Relaxed point defects in LiWN2 (P63/mmc)

Each is one defect in a periodic cell, named by the atoms that it adds and removes. Nearby atoms may have rearranged, and its site needn't be the most stable one. Unless it was free, the lattice is the bulk crystal's, which may come from another functional.

One N vacancy (Li24N47W24, net moment 3.6 μB), relaxed in r2SCAN:
95
Lattice="-8.7019 -5.0241 0 8.7019 -5.0241 0 0 0 10.5399" pbc="T T T"
N -2.871 -8.375 1.405
N 2.871 -8.375 1.405
N -4.327 -5.875 1.404
N -1.434 -5.886 1.405
N 1.434 -5.886 1.405
N 4.327 -5.875 1.404
N -7.265 -5.835 1.405
N 7.265 -5.835 1.405
N -2.901 -3.349 1.41
N 0 -3.322 1.404
N 2.901 -3.349 1.41
N 0 -8.373 2.645
W -2.918 -6.689 2.644
W 2.918 -6.689 2.644
W 0 -6.47 2.645
W -7.054 -4.301 2.645
W 7.054 -4.301 2.645
W -4.296 -4.211 2.644
W 4.296 -4.211 2.644
W -1.457 -4.127 2.644
W 1.457 -4.127 2.644
W -2.949 -1.71 2.644
W 0 -1.694 2.644
W 2.949 -1.71 2.644
N -2.869 -8.375 3.884
N 2.869 -8.375 3.884
N -4.327 -5.876 3.884
N -1.433 -5.888 3.884
N 1.433 -5.888 3.884
N 4.327 -5.876 3.884
N -7.266 -5.833 3.884
N 7.266 -5.833 3.884
N -2.901 -3.349 3.878
N 0 -3.321 3.884
N 2.901 -3.349 3.878
Li -5.793 -5.029 5.315
Li -2.929 -5.002 5.295
Li 0 -5.015 5.315
Li 2.929 -5.002 5.295
Li 5.793 -5.029 5.315
Li -4.318 -2.498 5.295
Li -1.455 -2.548 5.295
Li 1.455 -2.548 5.295
Li 4.318 -2.498 5.295
Li -1.604 -7.447 5.412
Li 1.604 -7.447 5.412
Li 0 -0.177 5.412
N -1.439 -9.205 6.676
N 1.439 -9.205 6.676
N -2.917 -6.689 6.698
N 0 -6.711 6.676
N 2.917 -6.689 6.698
N -4.352 -4.177 6.686
N -1.458 -4.192 6.686
N 1.458 -4.192 6.686
N 4.352 -4.177 6.686
N -2.892 -1.679 6.686
N 0 -1.694 6.698
N 2.892 -1.679 6.686
W 0 -8.373 7.915
W -7.238 -5.854 7.914
W -4.361 -5.856 7.913
W -1.437 -5.853 7.914
W 1.437 -5.853 7.914
W 4.361 -5.856 7.913
W 7.238 -5.854 7.914
W -5.801 -3.365 7.914
W 0 -3.361 7.913
W 5.801 -3.365 7.914
W -2.901 -3.349 7.913
W 2.901 -3.349 7.913
N -2.917 -6.689 9.128
N 2.917 -6.689 9.128
N -4.351 -4.177 9.14
N -1.458 -4.192 9.14
N 1.458 -4.192 9.14
N 4.351 -4.177 9.14
N -2.892 -1.679 9.14
N 0 -1.693 9.128
N 2.892 -1.679 9.14
N -1.44 -9.205 9.152
N 1.44 -9.205 9.152
N 0 -6.711 9.152
Li -1.604 -7.447 10.415
Li 1.604 -7.447 10.415
Li 0 -0.177 10.415
Li -5.791 -5.03 10.512
Li -2.927 -5.002 10.532
Li 0 -5.012 10.512
Li 2.927 -5.002 10.532
Li 5.791 -5.03 10.512
Li -4.319 -2.5 10.532
Li -1.456 -2.546 10.532
Li 1.456 -2.546 10.532
Li 4.319 -2.5 10.532
